Relaxed structures: Im-3m W(110) on Cmcm ScSi(111)

4 cells of W(110) on 1 of ScSi(111), with [1-11] along [1-10]; the film is strained by +2.5% and −4.1% in the plane and +1.0% along its normal. The learned potential PET-MAD placed the film on the substrate, for up to three pairs of terminations. DFT then relaxed up to 6 Å on each side of the interface, with the rest of the substrate held and the rest of the film rigid, and the same atoms of each slab alone.

The interface (Sc10Si10W24), relaxed in r2SCAN+rVV10:
44
Lattice="5.3292 0 0 1.4907 5.2041 0 0 0 38.4" pbc="T T F"
Si 4.406 0.492 6.957
Sc 5.721 2.993 7.263
Si 3.054 2.292 7.788
Sc 3.174 5.088 7.773
Si 4.437 3.148 9.628
Sc 4.279 0.393 9.759
Sc 1.693 2.419 10.327
Si 2.992 4.866 10.492
Si 2.975 0.505 12.195
Sc 4.258 2.953 12.347
Sc 1.705 4.973 12.923
Si 1.496 2.217 13.076
Si 2.96 3.102 14.836
Sc 2.722 0.38 15.109
Sc 5.535 2.482 15.516
Si 1.541 4.884 15.546
Sc 2.861 3 17.636
Sc 4.736 0.351 17.922
Si 2.119 0.394 18.402
Si 5.503 2.917 18.408
W 1.898 4.237 20.248
W 3.794 1.662 20.269
W 1.138 1.645 20.376
W 4.552 4.251 20.359
W 2.099 0.343 22.581
W 4.766 0.341 22.557
W 2.845 2.947 22.556
W 5.509 2.949 22.581
W 1.139 1.645 24.814
W 3.804 1.645 24.819
W 1.884 4.247 24.821
W 4.549 4.247 24.813
W 2.099 0.343 27.079
W 4.763 0.343 27.079
W 2.844 2.946 27.079
W 5.509 2.946 27.079
W 1.142 1.643 29.323
W 3.806 1.643 29.323
W 1.887 4.245 29.323
W 4.551 4.245 29.323
W 2.102 0.339 31.495
W 4.767 0.339 31.495
W 2.848 2.941 31.495
W 5.512 2.941 31.495

The strained slab of Im-3m W(110) alone (W24), relaxed in r2SCAN+rVV10:
24
Lattice="5.3292 0 0 1.4907 5.2041 0 0 0 25.6" pbc="T T F"
W 1.111 1.627 7.207
W 3.775 1.627 7.207
W 1.856 4.229 7.207
W 4.521 4.229 7.207
W 2.069 0.328 9.403
W 4.733 0.328 9.403
W 2.814 2.93 9.403
W 5.479 2.93 9.403
W 1.109 1.63 11.674
W 3.773 1.63 11.674
W 1.854 4.232 11.674
W 4.519 4.232 11.674
W 2.068 0.329 13.928
W 4.732 0.329 13.928
W 2.813 2.932 13.928
W 5.478 2.932 13.928
W 1.111 1.629 16.173
W 3.775 1.629 16.173
W 1.856 4.231 16.173
W 4.521 4.231 16.173
W 2.071 0.325 18.345
W 4.736 0.325 18.345
W 2.817 2.927 18.345
W 5.481 2.927 18.345
